Relaxed structures: Fm-3m TiN(100) on P42/mnm ZnF2(100)

3 cells of TiN(100) on 2 of ZnF2(100), with [011] along [001]; the film is strained by +4.7% and +4.3% in the plane and −1.6% along its normal. The learned potential PET-MAD placed the film on the substrate, for up to three pairs of terminations. DFT then relaxed up to 6 Å on each side of the interface, with the rest of the substrate held and the rest of the film rigid, and the same atoms of each slab alone.

The interface (32 F, 18 N, 18 Ti and 16 Zn atoms), relaxed in r2SCAN+rVV10:
84
Lattice="3.132 0 0 0 9.3659 0 0 0 44.8" pbc="T T F"
F 3.129 1.724 7.094
F 3.129 6.408 7.094
Zn 1.564 2.306 8.068
Zn 1.564 6.989 8.068
F 3.131 3.37 8.944
F 3.131 8.053 8.944
F 1.568 0.973 9.558
F 1.568 5.656 9.558
Zn 0.001 0.006 10.443
Zn 0.001 4.689 10.443
F 1.568 3.748 11.346
F 1.568 8.43 11.346
F 0 1.41 11.881
F 0 6.093 11.881
Zn 1.566 2.341 12.787
Zn 1.566 7.024 12.787
F 0 3.265 13.711
F 0 7.948 13.711
F 1.566 0.923 14.205
F 1.566 5.606 14.205
Zn 0 0 15.129
Zn 0 4.683 15.129
F 1.566 3.76 16.052
F 1.566 8.443 16.052
F 0 1.418 16.547
F 0 6.101 16.547
Zn 1.566 2.341 17.47
Zn 1.566 7.024 17.47
F 0 3.265 18.393
F 0 7.948 18.393
F 1.566 0.923 18.888
F 1.566 5.606 18.888
Zn 0 0 19.812
Zn 0 4.683 19.812
F 1.566 3.795 20.792
F 1.566 8.431 20.755
F 0 1.48 21.189
F 0.001 6.015 21.34
Zn 1.568 7.019 22.135
Zn 1.567 2.35 22.169
F 0.001 3.195 23.245
F 0.002 7.659 23.209
F 1.568 0.655 23.292
Zn 0.002 9.341 24.398
Zn 0.003 3.658 25.219
F 1.569 4.997 25.177
F 1.569 2.176 25.293
F 1.569 8.481 25.297
N 0.003 0.532 27.284
N 0.004 3.647 27.253
Ti 1.57 5.355 27.342
N 0.004 6.774 27.29
Ti 1.569 1.962 27.375
Ti 1.57 8.308 27.383
N 1.57 2.083 29.344
Ti 0.004 3.65 29.337
N 1.57 5.223 29.323
Ti 0.003 0.553 29.398
Ti 0.004 6.755 29.397
N 1.57 8.333 29.358
Ti 1.57 2.095 31.423
N 0.004 3.657 31.427
Ti 1.57 5.217 31.419
Ti 1.57 8.333 31.421
N 0.004 0.529 31.455
N 0.004 6.775 31.455
Ti 0.002 0.532 33.504
N 1.572 2.093 33.485
Ti 0.002 3.654 33.504
N 1.572 5.215 33.485
Ti 0.002 6.776 33.504
N 1.572 8.337 33.485
N 0.006 0.532 35.581
Ti 1.571 2.092 35.562
N 0.006 3.654 35.581
Ti 1.571 5.214 35.562
N 0.006 6.776 35.581
Ti 1.571 8.336 35.562
Ti 0.006 0.53 37.521
Ti 0.006 3.652 37.521
Ti 0.006 6.774 37.521
N 1.575 2.094 37.666
N 1.575 5.215 37.666
N 1.575 8.337 37.666

The strained slab of Fm-3m TiN(100) alone (18 N and 18 Ti atoms), relaxed in r2SCAN+rVV10:
36
Lattice="3.132 0 0 0 9.3659 0 0 0 24" pbc="T T F"
N 0.006 0.543 6.81
N 0.006 3.665 6.81
N 0.006 6.787 6.81
Ti 1.572 2.104 6.951
Ti 1.572 5.226 6.951
Ti 1.572 8.348 6.951
Ti 0.006 0.543 8.934
N 1.572 2.104 8.882
Ti 0.006 3.665 8.934
N 1.572 5.226 8.882
Ti 0.006 6.787 8.934
N 1.572 8.348 8.882
N 0.006 0.543 10.993
Ti 1.572 2.104 10.968
N 0.006 3.665 10.993
Ti 1.572 5.226 10.968
N 0.006 6.787 10.993
Ti 1.572 8.348 10.968
Ti 0.004 0.543 13.046
N 1.574 2.104 13.028
Ti 0.004 3.665 13.046
N 1.574 5.226 13.028
Ti 0.004 6.787 13.046
N 1.574 8.348 13.028
N 0.008 0.543 15.124
Ti 1.573 2.103 15.104
N 0.008 3.665 15.124
Ti 1.573 5.225 15.104
N 0.008 6.787 15.124
Ti 1.573 8.347 15.104
Ti 0.008 0.541 17.064
Ti 0.008 3.663 17.064
Ti 0.008 6.785 17.064
N 1.577 2.105 17.209
N 1.577 5.226 17.209
N 1.577 8.348 17.209
